Relaxed crystal structures

Zn2In2Te5 (C2), relaxed in r2SCAN:
{"group": "I2", "cell": {"a": 9.866, "b": 6.183, "c": 9.795, "beta": 89.64}, "sites": [["Zn", "4c", 0.2077, 0, 0.392], ["In", "4c", 0.4024, -0.0291, 0.7938], ["Te", "4c", 0.1071, 0.215, 0.1846], ["Te", "4c", 0.1851, 0.7497, 0.9161], ["Te", "2b", 0, 0.7613, 0.5]]}

Ba2Zn2Te3F2 (I-4m2), relaxed in r2SCAN:
{"group": "I-4m2", "cell": {"a": 4.411, "c": 25.22}, "sites": [["Ba", "4e", 0, 0, 0.1913], ["Zn", "4f", 0, 0.5, 0.0588], ["Te", "2a", 0, 0, 0], ["Te", "4e", 0, 0, 0.3797], ["F", "2c", 0, 0.5, 0.25], ["F", "2d", 0, 0.5, 0.75]]}

Ba2Hg2Te3F2 (I-4m2), relaxed in r2SCAN:
{"group": "I-4m2", "cell": {"a": 4.565, "c": 25.916}, "sites": [["Ba", "4e", 0, 0, 0.196], ["Hg", "4f", 0, 0.5, 0.0645], ["Te", "2a", 0, 0, 0], ["Te", "4e", 0, 0, 0.3683], ["F", "2c", 0, 0.5, 0.25], ["F", "2d", 0, 0.5, 0.75]]}

La2Hg2O2Te3 (I-4m2), relaxed in r2SCAN:
{"group": "I-4m2", "cell": {"a": 4.28, "c": 26.76}, "sites": [["La", "4e", 0, 0, 0.2076], ["Hg", "4f", 0, 0.5, 0.0676], ["Te", "2a", 0, 0, 0], ["Te", "4e", 0, 0, 0.3625], ["O", "2c", 0, 0.5, 0.25], ["O", "2d", 0, 0.5, 0.75]]}

Sr2Hg2Te3F2 (I-4m2), relaxed in r2SCAN:
{"group": "I-4m2", "cell": {"a": 4.385, "c": 25.966}, "sites": [["Sr", "4e", 0, 0, 0.2011], ["Hg", "4f", 0, 0.5, 0.0677], ["Te", "2a", 0, 0, 0], ["Te", "4e", 0, 0, 0.3619], ["F", "2c", 0, 0.5, 0.25], ["F", "2d", 0, 0.5, 0.75]]}
